Relaxed structures from a DFT study of the aqueous cleavage of the Si-O bond of Si(OH)F2-OSiH3 (a cluster model of SiO2) by water (helped by NH3); 3 further explicit waters

They can include metastable forms and fragments. Learned potentials proposed many of the starting structures.

The reactants' complex (2 F, 15 H, 1 N, 6 O and 2 Si atoms, singlet), relaxed in B3LYP-D4 in a continuum of water:
26
pbc="F F F"
O -1.039 0.521 0.404
Si -2.018 -0.15 1.425
F -3.338 -0.769 0.728
F -2.657 0.893 2.48
O -1.387 -1.347 2.322
Si -0.005 -2.231 2.532
O 1.445 1.213 1.18
N 0.339 -0.792 -1.595
O 0.08 1.4 -3.421
O 2.852 -0.673 -0.21
O -1.438 2.444 -1.396
H -1.317 1.758 -0.681
H -0.366 -3.448 3.291
H 0.561 -2.6 1.214
H 0.983 -1.433 3.295
H 0.508 0.981 0.932
H 1.482 1.118 2.143
H -0.254 -0.39 -0.823
H 0.3 -0.134 -2.4
H 1.316 -0.865 -1.242
H -0.491 1.85 -2.747
H -0.481 1.304 -4.205
H 3.576 -0.231 -0.679
H 2.435 0.034 0.346
H -0.007 -1.714 -1.872
H -1.082 3.265 -1.022

The products' complex (2 F, 15 H, 1 N, 6 O and 2 Si atoms, singlet), relaxed in B3LYP-D4 in a continuum of water:
26
pbc="F F F"
O -0.556 -1.568 -0.618
Si -1.608 -1.067 -1.67
F -2.081 -2.235 -2.686
F -3.008 -0.66 -0.956
O -0.148 -0.317 1.537
Si -0.219 -1.106 2.986
O -1.325 2.074 0.866
N 2.035 0.767 0.006
O 0.046 2.217 -1.452
O 1.994 -1.684 -1.386
O -1.188 0.15 -2.662
H -0.338 -0.852 0.667
H 0.11 -0.117 4.04
H 0.758 -2.224 3.031
H -1.577 -1.657 3.231
H -2.271 1.906 0.736
H -0.952 1.214 1.175
H 2.233 -0.107 -0.534
H -0.716 0.933 -2.273
H 2.901 1.19 0.351
H -0.511 2.297 -0.631
H 0.041 3.089 -1.874
H 2.42 -2.444 -0.962
H 1.032 -1.733 -1.116
H 1.515 1.431 -0.601
H 1.412 0.504 0.792

An intermediate (2 F, 15 H, 1 N, 6 O and 2 Si atoms, singlet), relaxed in B3LYP-D4 in a continuum of water:
26
pbc="F F F"
O -1.197 -0.253 -1.754
Si 0.444 -0.62 -1.721
F 0.303 -0.729 0.008
F 0.555 -0.46 -3.424
O 0.939 -2.205 -1.807
Si 1.206 -3.395 -0.701
O 1.583 0.594 -1.492
N -1.782 1.811 0.109
O 0.976 2.584 0.36
O 0.737 0.541 2.347
O -1.982 0.774 2.769
H -1.538 -0.092 -2.646
H 2.274 -3.017 0.258
H -0.028 -3.728 0.051
H 1.646 -4.595 -1.454
H 1.257 1.93 -0.321
H 1.932 0.954 -2.32
H -1.718 1.039 -0.588
H -2.49 2.492 -0.178
H -2.014 1.422 1.049
H 1.049 2.08 1.195
H -0.844 2.264 0.17
H 1.381 0.114 2.932
H 0.694 -0.017 1.541
H -2.375 -0.108 2.85
H -1.007 0.62 2.766

An intermediate (2 F, 15 H, 1 N, 6 O and 2 Si atoms, singlet), relaxed in B3LYP-D4 in a continuum of water:
26
pbc="F F F"
O 1.79 -0.312 -0.707
Si 1.013 0.947 -0.003
F 0.974 2.375 -0.808
F 2.353 1.423 0.875
O -0.574 0.576 -1.165
Si -1.195 1.547 -2.39
O -1.546 -1.745 -0.918
N 0.86 1.222 3.737
O 0.002 0.746 1.269
O 0.732 -2.259 -2.398
O -1.036 -1.757 1.751
H 1.331 -0.902 -1.342
H -0.154 1.807 -3.406
H -1.701 2.814 -1.822
H -2.307 0.772 -2.985
H -0.811 -2.197 -1.387
H -1.015 -0.358 -1.04
H 0.126 1.07 4.433
H 1.189 2.183 3.861
H 1.64 0.612 3.994
H 0.378 0.947 2.207
H -1.411 -1.921 0.048
H 1.303 -3.044 -2.407
H 0.592 -2.038 -3.333
H -1.834 -1.674 2.295
H -0.701 -0.834 1.64
